Relaxed structures: Mo(110) on NbC(001) (rock salt structure)

The metal film is strained to fit the substrate, and the learned potential PET-MAD placed it. DFT then relaxed the substrate's upper half and the film's two nearest planes, with the rest of the film rigid.

The substrate's slab alone (20 C and 20 Nb atoms), relaxed in r2SCAN+rVV10:
40
Lattice="3.1645 3.1645 0 -6.3291 9.4936 0 0 0 26.6935" pbc="T T F"
C -0.001 3.163 5.5
C 3.164 3.163 5.5
C -3.165 6.328 5.5
C -0.001 6.328 5.5
C -3.165 9.492 5.5
Nb 1.582 1.582 5.676
Nb -1.583 4.746 5.676
Nb 1.582 4.746 5.676
Nb -4.747 7.911 5.676
Nb -1.583 7.911 5.676
Nb 0 0 7.774
C 1.582 1.582 7.774
Nb 0 3.164 7.774
C -1.582 4.747 7.774
C 1.582 4.747 7.774
Nb -3.164 6.329 7.774
Nb 0 6.329 7.774
C -4.747 7.911 7.774
C -1.582 7.911 7.774
Nb -3.164 9.494 7.774
Nb 1.581 1.581 9.943
Nb -1.583 4.745 9.943
Nb 1.581 4.745 9.943
Nb -4.748 7.91 9.943
Nb -1.583 7.91 9.943
C -0.001 3.163 10.051
C 3.164 3.163 10.051
C -3.165 6.328 10.051
C -0.001 6.328 10.051
C -3.165 9.492 10.051
Nb -0.001 3.163 12.104
Nb 3.164 3.163 12.104
Nb -3.165 6.328 12.104
Nb -0.001 6.328 12.104
Nb -3.165 9.492 12.104
C 1.581 1.581 12.271
C -1.583 4.745 12.271
C 1.581 4.745 12.271
C -4.748 7.91 12.271
C -1.583 7.91 12.271

The strained film alone (28 Mo atoms), relaxed in r2SCAN+rVV10:
28
Lattice="3.1645 3.1645 0 -6.3291 9.4936 0 0 0 26.6935" pbc="T T F"
Mo 1.612 1.87 14.677
Mo -0.648 4.13 14.677
Mo 2.064 4.582 14.677
Mo -2.909 6.39 14.677
Mo -0.196 6.842 14.677
Mo -5.169 8.651 14.677
Mo -2.457 9.103 14.677
Mo 0.025 0.288 16.783
Mo 0.477 3 16.783
Mo -1.783 5.261 16.783
Mo 0.929 5.713 16.783
Mo -4.044 7.521 16.783
Mo -1.331 7.973 16.783
Mo -3.591 10.233 16.783
Mo 1.607 1.869 19.013
Mo -0.653 4.129 19.013
Mo 2.059 4.581 19.013
Mo -2.913 6.39 19.013
Mo -0.201 6.842 19.013
Mo -5.174 8.65 19.013
Mo -2.461 9.102 19.013
Mo 0.025 0.287 21.236
Mo 0.477 2.999 21.236
Mo -1.783 5.259 21.236
Mo 0.929 5.712 21.236
Mo -4.044 7.52 21.236
Mo -1.331 7.972 21.236
Mo -3.591 10.232 21.236
